Relaxed structures from a DFT study of N at the coincidence interface of Ru(0001) with N-terminated wurtzite AlN(000-1)

They can include metastable forms and reference structures, such as a clean host or a free molecule. Learned potentials proposed many of the starting structures, and made any amorphous part.

A periodic cell (Al36N37Ru84), relaxed in r2SCAN with the first 30 atoms held:
157
Lattice="8.1129 4.684 0 -8.1129 4.684 0 0 0 25.2926" pbc="T T T"
N 0.906 1.561 21.113
N -1.788 3.129 21.113
N 3.62 3.129 21.113
N -4.504 4.696 21.113
N 0.905 4.696 21.113
N 6.314 4.696 21.113
N -1.799 6.245 21.113
N 3.61 6.245 21.113
N 0.916 7.813 21.113
Al -2.707 1.585 21.735
Al 2.702 1.585 21.735
Al -5.381 3.128 21.735
Al 0.028 3.128 21.735
Al -2.707 4.673 21.735
Al 2.701 4.673 21.735
Al -0.002 6.269 21.735
Al -2.676 7.812 21.735
Al -0.003 9.357 21.735
Ru 0.454 0.797 24.233
Ru -3.598 3.129 24.205
Ru -0.901 3.12 24.233
Ru 1.81 3.129 24.205
Ru 4.508 3.12 24.233
Ru -4.94 5.469 24.233
Ru -2.25 5.481 24.233
Ru 0.469 5.469 24.233
Ru 3.159 5.481 24.233
Ru 5.878 5.469 24.233
Ru -0.894 7.813 24.205
Ru 1.803 7.804 24.233
Ru -0.905 1.547 1.015
Ru 1.821 1.551 1.01
Ru -4.971 3.867 1.01
Ru -2.273 3.906 1.011
Ru 0.439 3.869 1.004
Ru 3.135 3.905 1.01
Ru 5.847 3.867 1.01
Ru -3.611 6.229 1.014
Ru -0.882 6.234 1.01
Ru 1.798 6.23 1.015
Ru 4.526 6.234 1.01
Ru 0.43 8.589 1.01
Ru 0.441 0.751 3.123
Ru -3.622 3.088 3.123
Ru -0.924 3.09 3.128
Ru 1.785 3.088 3.13
Ru 4.482 3.089 3.12
Ru -4.972 5.423 3.12
Ru -2.264 5.438 3.122
Ru 0.436 5.42 3.128
Ru 3.144 5.436 3.119
Ru 5.847 5.423 3.12
Ru -0.917 7.771 3.123
Ru 1.777 7.773 3.12
Ru -0.934 1.501 5.261
Ru 1.775 1.504 5.267
Ru -4.992 3.844 5.261
Ru -2.286 3.846 5.266
Ru 0.42 3.846 5.257
Ru 3.125 3.844 5.265
Ru 5.828 3.842 5.26
Ru -3.639 6.188 5.253
Ru -0.928 6.188 5.266
Ru 1.771 6.187 5.264
Ru 4.479 6.188 5.253
Ru 0.42 8.525 5.26
Ru 0.407 0.691 7.377
Ru -3.658 3.043 7.391
Ru -0.945 3.037 7.394
Ru 1.763 3.04 7.402
Ru 4.464 3.042 7.399
Ru -5.006 5.388 7.399
Ru -2.298 5.393 7.379
Ru 0.404 5.395 7.407
Ru 3.099 5.384 7.386
Ru 5.808 5.383 7.39
Ru -0.943 7.718 7.41
Ru 1.758 7.713 7.406
Ru -0.952 1.428 9.497
Ru 1.719 1.449 9.519
Ru -5.018 3.822 9.516
Ru -2.318 3.813 9.493
Ru 0.406 3.823 9.508
Ru 3.113 3.801 9.525
Ru 5.807 3.822 9.52
Ru 4.429 6.14 9.499
Ru -3.664 6.152 9.515
Ru 0.411 8.466 9.525
Ru -0.967 6.128 9.558
Ru 1.739 6.133 9.57
Ru -1.058 2.94 11.478
Ru -3.696 3.001 11.523
Ru -0.992 7.702 11.548
Ru 0.333 0.559 11.604
Ru 1.837 2.926 11.585
Ru 4.566 3.021 11.573
Ru -2.408 5.279 11.589
Ru 3.071 5.284 11.613
Ru -5.058 5.45 11.556
Ru 5.741 5.461 11.562
Ru 1.86 7.715 11.589
Ru 0.344 5.522 11.698
N 0.328 3.693 12.568
N -2.585 1.674 13.645
N 2.763 1.682 13.631
N 0.084 0.146 13.723
N -5.352 3.22 13.666
N 5.476 3.21 13.658
N -2.622 4.807 13.71
N 2.812 4.832 13.743
N 0.087 6.338 13.74
N 0.126 3.32 13.922
Al 3.681 3.241 14.232
Al -4.439 4.791 14.211
Al 6.388 4.779 14.228
Al -1.729 6.346 14.248
Al 3.709 6.37 14.232
Al 0.965 7.929 14.24
Al 1.01 1.633 14.299
Al -1.778 3.248 14.296
Al 1.07 4.91 14.402
N 3.66 3.202 16.144
N -4.455 4.77 16.126
N 6.364 4.761 16.14
N 3.685 6.344 16.149
N 0.963 1.655 16.178
N -1.74 3.206 16.171
N -1.741 6.332 16.16
N 0.956 7.896 16.152
N 0.985 4.794 16.251
Al 0.05 0.08 16.735
Al -2.641 1.635 16.743
Al 2.767 1.641 16.743
Al -5.353 3.206 16.726
Al 5.462 3.199 16.73
Al -2.656 4.771 16.733
Al 0.065 3.214 16.767
Al 2.796 4.773 16.761
Al 0.049 6.348 16.766
N 0.032 0.048 18.63
N -2.665 1.61 18.634
N 2.742 1.61 18.634
N -5.372 3.172 18.626
N 0.037 3.173 18.648
N 5.444 3.171 18.628
N -2.673 4.731 18.628
N 2.754 4.732 18.647
N 0.03 6.304 18.651
Al 0.933 1.602 19.218
Al -1.768 3.169 19.219
Al 3.646 3.166 19.222
Al -4.477 4.73 19.218
Al 0.939 4.737 19.216
Al 6.341 4.729 19.218
Al -1.776 6.288 19.219
Al 3.642 6.292 19.22
Al 0.938 7.857 19.22

A periodic cell (Al36N37Ru84), relaxed in r2SCAN with the first 30 atoms held:
157
Lattice="8.1129 4.684 0 -8.1129 4.684 0 0 0 25.2926" pbc="T T T"
N 0.906 1.561 21.113
N -1.788 3.129 21.113
N 3.62 3.129 21.113
N -4.504 4.696 21.113
N 0.905 4.696 21.113
N 6.314 4.696 21.113
N -1.799 6.245 21.113
N 3.61 6.245 21.113
N 0.916 7.813 21.113
Al -2.707 1.585 21.735
Al 2.702 1.585 21.735
Al -5.381 3.128 21.735
Al 0.028 3.128 21.735
Al -2.707 4.673 21.735
Al 2.701 4.673 21.735
Al -0.002 6.269 21.735
Al -2.676 7.812 21.735
Al -0.003 9.357 21.735
Ru 0.454 0.797 24.233
Ru -3.598 3.129 24.205
Ru -0.901 3.12 24.233
Ru 1.81 3.129 24.205
Ru 4.508 3.12 24.233
Ru -4.94 5.469 24.233
Ru -2.25 5.481 24.233
Ru 0.469 5.469 24.233
Ru 3.159 5.481 24.233
Ru 5.878 5.469 24.233
Ru -0.894 7.813 24.205
Ru 1.803 7.804 24.233
Ru -0.894 1.567 1.016
Ru 1.833 1.573 1.012
Ru -4.957 3.888 1.012
Ru -2.261 3.927 1.012
Ru 0.452 3.888 1.012
Ru 3.148 3.927 1.012
Ru 5.86 3.888 1.012
Ru -3.597 6.251 1.015
Ru -0.871 6.257 1.012
Ru 1.811 6.252 1.015
Ru 4.537 6.257 1.011
Ru 0.443 8.611 1.012
Ru 0.467 0.793 3.125
Ru -3.597 3.13 3.13
Ru -0.901 3.132 3.127
Ru 1.812 3.13 3.124
Ru 4.508 3.132 3.125
Ru -4.948 5.463 3.127
Ru -2.237 5.477 3.122
Ru 0.461 5.463 3.125
Ru 3.171 5.478 3.128
Ru 5.868 5.463 3.121
Ru -0.892 7.814 3.13
Ru 1.804 7.817 3.121
Ru -0.895 1.567 5.251
Ru 1.811 1.563 5.263
Ru -4.949 3.908 5.266
Ru -2.247 3.911 5.266
Ru 0.455 3.913 5.263
Ru 3.169 3.912 5.263
Ru 5.87 3.912 5.265
Ru -3.595 6.25 5.25
Ru -0.894 6.253 5.266
Ru 1.812 6.255 5.25
Ru 4.518 6.254 5.266
Ru 0.46 8.592 5.266
Ru 0.436 0.774 7.4
Ru -3.597 3.13 7.414
Ru -0.897 3.115 7.401
Ru 1.812 3.13 7.364
Ru 4.54 3.116 7.399
Ru -4.932 5.475 7.401
Ru -2.252 5.469 7.404
Ru 0.461 5.499 7.398
Ru 3.154 5.483 7.402
Ru 5.87 5.479 7.403
Ru -0.893 7.814 7.417
Ru 1.818 7.809 7.403
Ru 1.792 1.497 9.471
Ru -4.947 3.938 9.538
Ru -2.222 3.895 9.538
Ru 3.236 3.928 9.47
Ru 5.878 3.943 9.543
Ru 0.409 3.963 9.471
Ru -0.924 6.244 9.543
Ru 4.492 6.24 9.539
Ru 0.484 8.57 9.543
Ru -0.902 1.566 9.567
Ru -3.589 6.244 9.567
Ru 1.816 6.263 9.568
N 1.812 3.13 10.477
Ru -3.597 3.131 11.537
Ru -0.892 7.815 11.544
Ru 0.381 0.663 11.63
Ru -0.777 3.116 11.622
Ru 4.665 3.122 11.63
Ru -2.32 5.348 11.609
Ru 3.097 5.379 11.622
Ru -4.994 5.577 11.622
Ru 0.392 5.604 11.63
Ru 5.8 5.6 11.61
Ru 1.959 7.809 11.609
Ru 1.812 3.129 12.355
N 0.006 0.018 13.716
N 2.696 1.601 13.726
N 0.045 3.126 13.726
N 5.407 3.122 13.716
N -2.683 4.719 13.701
N 2.692 4.661 13.727
N 0.019 6.247 13.716
N 5.434 6.226 13.702
N 2.681 7.811 13.702
Al -1.803 3.13 14.217
Al -4.496 4.683 14.217
Al 3.618 6.259 14.217
Al 0.88 1.517 14.327
Al 3.672 3.13 14.327
Al 0.88 4.74 14.327
Al 6.32 4.679 14.255
Al -1.786 6.259 14.255
Al 0.898 7.817 14.254
N -1.793 3.129 16.131
N -4.501 4.692 16.132
N 3.613 6.25 16.132
N 0.909 1.567 16.196
N 3.614 3.129 16.196
N 0.909 4.691 16.196
N 6.321 4.682 16.163
N -1.79 6.258 16.163
N 0.9 7.814 16.163
Al -2.696 1.567 16.719
Al -5.402 3.129 16.719
Al -2.696 4.691 16.719
Al -0.002 3.129 16.752
Al -8.111 4.682 16.755
Al 2.717 4.699 16.752
Al -5.396 6.243 16.752
Al 0.004 6.261 16.755
Al -2.687 7.812 16.755
N 0.006 0.003 18.644
N -2.698 1.57 18.622
N -5.398 3.129 18.622
N 0.005 3.129 18.641
N 5.42 3.128 18.644
N -2.698 4.687 18.622
N 2.713 4.692 18.641
N -5.4 6.249 18.641
N 0.006 6.255 18.644
Al 0.907 1.564 19.218
Al -1.796 3.129 19.215
Al 3.617 3.129 19.218
Al -4.499 4.689 19.215
Al 0.907 4.694 19.218
Al 6.314 4.695 19.218
Al -1.798 6.246 19.218
Al 3.614 6.252 19.215
Al 0.915 7.813 19.218

A periodic cell (Al36N37Ru83), relaxed in r2SCAN with the first 30 atoms held:
156
Lattice="8.1129 4.684 0 -8.1129 4.684 0 0 0 25.2926" pbc="T T T"
N 0.906 1.561 21.113
N -1.788 3.129 21.113
N 3.62 3.129 21.113
N -4.504 4.696 21.113
N 0.905 4.696 21.113
N 6.314 4.696 21.113
N -1.799 6.245 21.113
N 3.61 6.245 21.113
N 0.916 7.813 21.113
Al -2.707 1.585 21.735
Al 2.702 1.585 21.735
Al -5.381 3.128 21.735
Al 0.028 3.128 21.735
Al -2.707 4.673 21.735
Al 2.701 4.673 21.735
Al -0.002 6.269 21.735
Al -2.676 7.812 21.735
Al -0.003 9.357 21.735
Ru 0.454 0.797 24.233
Ru -3.598 3.129 24.205
Ru -0.901 3.12 24.233
Ru 1.81 3.129 24.205
Ru 4.508 3.12 24.233
Ru -4.94 5.469 24.233
Ru -2.25 5.481 24.233
Ru 0.469 5.469 24.233
Ru 3.159 5.481 24.233
Ru 5.878 5.469 24.233
Ru -0.894 7.813 24.205
Ru 1.803 7.804 24.233
Ru -0.893 1.569 1.022
Ru 1.832 1.574 1.015
Ru -4.958 3.889 1.017
Ru -2.26 3.929 1.018
Ru 0.452 3.888 1.013
Ru 3.147 3.928 1.015
Ru 5.86 3.889 1.02
Ru -3.597 6.253 1.021
Ru -0.871 6.257 1.018
Ru 1.812 6.253 1.022
Ru 4.538 6.258 1.017
Ru 0.444 8.613 1.016
Ru 0.464 0.798 3.134
Ru -3.597 3.132 3.138
Ru -0.9 3.132 3.132
Ru 1.811 3.131 3.15
Ru 4.508 3.133 3.133
Ru -4.947 5.466 3.132
Ru -2.241 5.48 3.135
Ru 0.464 5.466 3.13
Ru 3.168 5.481 3.131
Ru 5.872 5.468 3.135
Ru -0.891 7.816 3.138
Ru 1.803 7.816 3.135
Ru -0.895 1.573 5.287
Ru 1.81 1.565 5.282
Ru -4.949 3.914 5.281
Ru -2.247 3.912 5.279
Ru 0.456 3.917 5.277
Ru 3.167 3.917 5.274
Ru 5.869 3.918 5.28
Ru -3.594 6.258 5.277
Ru -0.898 6.257 5.278
Ru 1.813 6.257 5.288
Ru 4.516 6.26 5.28
Ru 0.459 8.592 5.278
Ru 0.441 0.776 7.418
Ru -3.604 3.14 7.439
Ru -0.885 3.132 7.418
Ru 1.815 3.131 7.414
Ru 4.53 3.122 7.418
Ru -4.944 5.489 7.407
Ru -2.26 5.467 7.437
Ru 0.453 5.496 7.413
Ru 3.159 5.472 7.42
Ru 5.861 5.491 7.435
Ru -0.897 7.814 7.429
Ru 1.825 7.82 7.437
Ru 1.731 1.62 9.525
Ru 3.161 3.897 9.503
Ru 0.511 3.966 9.478
Ru 5.87 3.96 9.549
Ru -0.941 6.231 9.541
Ru 0.464 8.542 9.546
Ru -0.906 1.578 9.556
Ru -2.212 3.882 9.556
Ru -4.956 3.983 9.561
Ru 1.813 6.249 9.559
Ru -3.617 6.276 9.575
Ru 4.473 6.258 9.55
N 1.32 2.22 11.381
Ru -3.616 3.148 11.562
Ru -0.502 3.133 11.637
Ru 4.66 3.173 11.624
Ru 3.021 5.234 11.602
Ru -2.344 5.316 11.619
Ru 0.391 5.628 11.614
Ru 5.771 5.649 11.624
Ru -0.963 7.732 11.558
Ru 1.977 7.806 11.613
Ru 0.336 0.58 11.667
Ru -5.112 5.799 11.654
N 0.013 0.023 13.709
N -0.019 3.123 13.722
N 5.401 3.12 13.681
N -2.691 4.696 13.677
N 2.722 4.701 13.655
N -5.375 6.217 13.736
N 0.018 6.235 13.676
N 5.428 6.231 13.686
N 2.696 7.795 13.675
Al -1.799 3.122 14.237
Al 3.594 3.124 14.229
Al -4.496 4.67 14.24
Al 0.92 4.668 14.219
Al 6.317 4.681 14.245
Al -1.794 6.244 14.239
Al 3.615 6.241 14.23
Al 0.907 7.808 14.238
Al 0.927 1.584 14.253
N -1.805 3.124 16.149
N 3.61 3.129 16.142
N 0.916 4.685 16.136
N 6.32 4.681 16.149
N -1.792 6.25 16.143
N 3.617 6.249 16.141
N 0.905 7.809 16.144
N 0.913 1.569 16.156
N -4.493 4.672 16.151
Al -2.697 1.563 16.725
Al -5.401 3.121 16.725
Al 0.005 3.129 16.718
Al -8.103 4.688 16.725
Al -2.696 4.685 16.727
Al 2.713 4.688 16.722
Al -5.395 6.244 16.718
Al 0.011 6.244 16.72
Al -2.699 7.808 16.723
N -2.697 1.565 18.628
N -5.4 3.124 18.628
N 0.009 3.128 18.625
N -8.105 4.686 18.628
N -2.696 4.688 18.63
N 2.712 4.687 18.627
N -5.399 6.249 18.625
N 0.008 6.25 18.625
N -2.695 7.81 18.627
Al 0.909 1.564 19.204
Al -1.791 3.127 19.206
Al 3.616 3.126 19.206
Al -4.501 4.69 19.206
Al 0.908 4.69 19.206
Al 6.316 4.69 19.207
Al -1.796 6.247 19.207
Al 3.612 6.246 19.208
Al 0.912 7.81 19.207

A periodic cell (Al36N37Ru84), relaxed in r2SCAN with the first 30 atoms held:
157
Lattice="8.1129 4.684 0 -8.1129 4.684 0 0 0 25.2926" pbc="T T T"
N 0.906 1.561 21.113
N -1.788 3.129 21.113
N 3.62 3.129 21.113
N -4.504 4.696 21.113
N 0.905 4.696 21.113
N 6.314 4.696 21.113
N -1.799 6.245 21.113
N 3.61 6.245 21.113
N 0.916 7.813 21.113
Al -2.707 1.585 21.735
Al 2.702 1.585 21.735
Al -5.381 3.128 21.735
Al 0.028 3.128 21.735
Al -2.707 4.673 21.735
Al 2.701 4.673 21.735
Al -0.002 6.269 21.735
Al -2.676 7.812 21.735
Al -0.003 9.357 21.735
Ru 0.454 0.797 24.233
Ru -3.598 3.129 24.205
Ru -0.901 3.12 24.233
Ru 1.81 3.129 24.205
Ru 4.508 3.12 24.233
Ru -4.94 5.469 24.233
Ru -2.25 5.481 24.233
Ru 0.469 5.469 24.233
Ru 3.159 5.481 24.233
Ru 5.878 5.469 24.233
Ru -0.894 7.813 24.205
Ru 1.803 7.804 24.233
Ru -0.896 1.57 1.015
Ru 1.831 1.575 1.013
Ru -4.959 3.891 1.011
Ru -2.262 3.929 1.01
Ru 0.449 3.89 1.01
Ru 3.147 3.929 1.014
Ru 5.858 3.89 1.011
Ru -3.6 6.253 1.017
Ru -0.872 6.259 1.014
Ru 1.809 6.254 1.016
Ru 4.536 6.26 1.008
Ru 0.442 8.614 1.014
Ru 0.46 0.8 3.125
Ru -3.6 3.134 3.137
Ru -0.905 3.133 3.127
Ru 1.808 3.135 3.128
Ru 4.504 3.135 3.125
Ru -4.952 5.468 3.129
Ru -2.243 5.482 3.125
Ru 0.46 5.468 3.125
Ru 3.167 5.485 3.125
Ru 5.867 5.47 3.125
Ru -0.896 7.819 3.129
Ru 1.8 7.819 3.127
Ru -0.899 1.573 5.276
Ru 1.808 1.574 5.273
Ru -4.957 3.915 5.268
Ru -2.252 3.915 5.269
Ru 0.458 3.915 5.261
Ru 3.157 3.918 5.269
Ru 5.862 3.914 5.263
Ru -3.61 6.259 5.263
Ru -0.894 6.259 5.269
Ru 1.808 6.26 5.269
Ru 4.512 6.261 5.273
Ru 0.454 8.601 5.272
Ru 0.449 0.791 7.398
Ru -3.611 3.142 7.412
Ru -0.883 3.135 7.394
Ru 1.809 3.137 7.412
Ru 4.51 3.127 7.409
Ru -4.959 5.483 7.417
Ru -2.265 5.49 7.371
Ru 0.457 5.484 7.404
Ru 3.15 5.48 7.398
Ru 5.859 5.484 7.402
Ru -0.901 7.817 7.405
Ru 1.809 7.819 7.415
Ru -0.873 1.554 9.524
Ru 1.775 1.565 9.549
Ru -2.219 3.912 9.489
Ru 0.477 3.948 9.522
Ru 3.184 3.915 9.521
Ru 5.861 3.922 9.51
Ru -3.616 6.245 9.546
Ru -0.932 6.238 9.519
Ru 1.801 6.253 9.543
Ru 4.479 6.256 9.514
Ru 0.452 8.589 9.531
Ru -4.949 3.931 9.577
N -2.507 2.691 11.039
Ru 1.847 3.153 11.535
Ru -0.942 7.809 11.529
Ru 0.374 0.66 11.612
Ru 4.604 3.13 11.582
Ru -2.323 5.429 11.593
Ru 3.058 5.369 11.608
Ru 5.785 5.52 11.635
Ru -5.038 5.617 11.619
Ru 0.369 5.599 11.594
Ru 1.805 7.798 11.564
Ru -0.708 3.167 11.69
Ru -3.928 3.355 12.08
N -5.364 3.127 13.681
N -0.006 3.124 13.707
N -8.074 4.705 13.702
N -2.716 4.651 13.682
N 2.718 4.703 13.693
N -5.387 6.247 13.713
N 0.032 6.226 13.692
N -2.704 7.795 13.674
N 5.444 6.201 13.757
Al 3.618 3.134 14.238
Al 0.919 4.679 14.244
Al -1.785 6.235 14.214
Al 0.914 7.806 14.228
Al 0.921 1.571 14.252
Al -1.789 3.095 14.287
Al -4.51 4.735 14.315
Al 6.345 4.657 14.257
Al 3.637 6.207 14.281
N 3.618 3.125 16.149
N -1.789 6.236 16.127
N 0.925 7.803 16.133
N 0.919 1.568 16.159
N -1.793 3.118 16.173
N -4.493 4.684 16.185
N 0.919 4.675 16.152
N 6.336 4.663 16.161
N 3.621 6.245 16.17
Al 2.715 1.573 16.745
Al -5.395 3.117 16.747
Al 0.016 3.123 16.742
Al -8.089 4.681 16.73
Al -2.684 4.684 16.745
Al 2.716 4.68 16.739
Al 0.016 6.241 16.717
Al 5.429 6.229 16.737
Al -2.69 7.796 16.729
N -2.691 1.559 18.633
N 2.715 1.567 18.637
N -5.396 3.123 18.637
N 0.013 3.124 18.636
N -8.097 4.682 18.628
N -2.691 4.685 18.636
N 2.715 4.683 18.634
N 0.01 6.249 18.62
N -2.691 7.803 18.628
Al 0.911 1.56 19.216
Al -1.788 3.122 19.215
Al 3.622 3.125 19.217
Al -4.498 4.69 19.215
Al 0.91 4.69 19.214
Al 6.323 4.684 19.212
Al -1.791 6.245 19.216
Al 3.617 6.242 19.215
Al 0.915 7.807 19.215

A periodic cell (Al36N37Ru84), relaxed in r2SCAN with the first 30 atoms held:
157
Lattice="8.1129 4.684 0 -8.1129 4.684 0 0 0 25.2926" pbc="T T T"
N 0.906 1.561 21.113
N -1.788 3.129 21.113
N 3.62 3.129 21.113
N -4.504 4.696 21.113
N 0.905 4.696 21.113
N 6.314 4.696 21.113
N -1.799 6.245 21.113
N 3.61 6.245 21.113
N 0.916 7.813 21.113
Al -2.707 1.585 21.735
Al 2.702 1.585 21.735
Al -5.381 3.128 21.735
Al 0.028 3.128 21.735
Al -2.707 4.673 21.735
Al 2.701 4.673 21.735
Al -0.002 6.269 21.735
Al -2.676 7.812 21.735
Al -0.003 9.357 21.735
Ru 0.454 0.797 24.233
Ru -3.598 3.129 24.205
Ru -0.901 3.12 24.233
Ru 1.81 3.129 24.205
Ru 4.508 3.12 24.233
Ru -4.94 5.469 24.233
Ru -2.25 5.481 24.233
Ru 0.469 5.469 24.233
Ru 3.159 5.481 24.233
Ru 5.878 5.469 24.233
Ru -0.894 7.813 24.205
Ru 1.803 7.804 24.233
Ru -0.894 1.569 1.015
Ru 1.831 1.575 1.005
Ru -4.959 3.89 1.013
Ru -2.263 3.93 1.013
Ru 0.45 3.89 1.01
Ru 3.146 3.93 1.009
Ru 5.859 3.891 1.013
Ru -3.598 6.253 1.017
Ru -0.872 6.258 1.013
Ru 1.81 6.252 1.017
Ru 4.537 6.258 1.013
Ru 0.443 8.613 1.011
Ru 0.463 0.8 3.13
Ru -3.6 3.132 3.127
Ru -0.902 3.133 3.122
Ru 1.807 3.133 3.135
Ru 4.505 3.137 3.122
Ru -4.95 5.468 3.124
Ru -2.24 5.484 3.125
Ru 0.461 5.467 3.125
Ru 3.166 5.483 3.125
Ru 5.868 5.468 3.125
Ru -0.895 7.818 3.127
Ru 1.798 7.816 3.124
Ru -0.899 1.576 5.271
Ru 1.807 1.577 5.264
Ru -4.956 3.911 5.265
Ru -2.25 3.92 5.26
Ru 0.454 3.917 5.275
Ru 3.16 3.921 5.267
Ru 5.863 3.918 5.27
Ru -3.596 6.265 5.258
Ru -0.894 6.262 5.267
Ru 1.807 6.257 5.277
Ru 4.512 6.258 5.269
Ru 0.452 8.598 5.268
Ru 0.431 0.789 7.39
Ru -3.603 3.146 7.402
Ru -0.899 3.144 7.401
Ru 4.513 3.14 7.414
Ru 1.804 3.154 7.399
Ru -4.925 5.478 7.355
Ru -2.254 5.48 7.4
Ru 0.453 5.49 7.409
Ru 3.147 5.475 7.415
Ru 5.86 5.486 7.405
Ru -0.902 7.831 7.421
Ru 1.807 7.825 7.408
Ru 1.776 1.587 9.393
Ru -0.916 1.579 9.539
Ru -2.245 3.921 9.523
Ru -4.962 3.95 9.517
Ru 5.848 3.959 9.535
Ru -3.597 6.275 9.53
Ru -0.925 6.253 9.522
Ru 1.799 6.276 9.537
Ru 4.489 6.277 9.518
Ru 0.475 3.948 9.553
Ru 3.137 3.919 9.555
Ru 0.438 8.601 9.559
N 1.479 1.806 11.271
Ru -3.62 3.183 11.531
Ru -1.007 7.755 11.546
Ru -0.829 3.151 11.582
Ru 4.607 3.15 11.593
Ru -2.311 5.384 11.598
Ru 3.129 5.49 11.563
Ru -4.956 5.58 11.608
Ru 0.396 5.648 11.599
Ru 5.758 5.627 11.611
Ru 1.922 7.826 11.593
Ru 0.171 0.58 11.837
Ru 1.75 3.5 12.037
N 0.053 3.12 13.675
N 5.412 3.124 13.685
N -2.663 4.696 13.685
N 2.687 4.656 13.656
N -5.356 6.203 13.745
N 5.433 6.22 13.708
N 0.022 6.252 13.701
N 2.695 7.79 13.681
N 0.009 0.023 13.813
Al -1.78 3.115 14.223
Al -4.472 4.652 14.242
Al 3.617 6.24 14.221
Al -1.787 6.253 14.244
Al 0.955 1.561 14.307
Al 3.642 3.089 14.27
Al 0.88 4.723 14.297
Al 6.308 4.674 14.274
Al 0.915 7.805 14.264
N -1.78 3.117 16.134
N 3.615 6.232 16.129
N 0.928 1.57 16.187
N 3.619 3.122 16.163
N -4.481 4.66 16.154
N 0.913 4.683 16.174
N 6.319 4.674 16.174
N -1.786 6.25 16.152
N 0.914 7.803 16.167
Al -2.693 1.558 16.723
Al 0.012 3.121 16.75
Al -8.1 4.682 16.738
Al -2.682 4.678 16.726
Al 2.72 4.68 16.743
Al -5.379 6.231 16.739
Al 0.009 6.251 16.748
Al -2.69 7.803 16.747
Al 2.72 7.796 16.732
N -2.696 1.566 18.624
N -5.394 3.119 18.63
N 0.012 3.125 18.639
N -8.102 4.684 18.635
N -2.689 4.682 18.627
N 2.716 4.683 18.635
N -5.392 6.243 18.635
N 0.009 6.248 18.639
N -2.692 7.806 18.639
Al 0.914 1.559 19.214
Al -1.79 3.123 19.216
Al 3.621 3.122 19.217
Al -4.493 4.683 19.213
Al 0.911 4.689 19.217
Al 6.319 4.69 19.212
Al -1.794 6.242 19.217
Al 3.617 6.244 19.216
Al 0.917 7.809 19.215
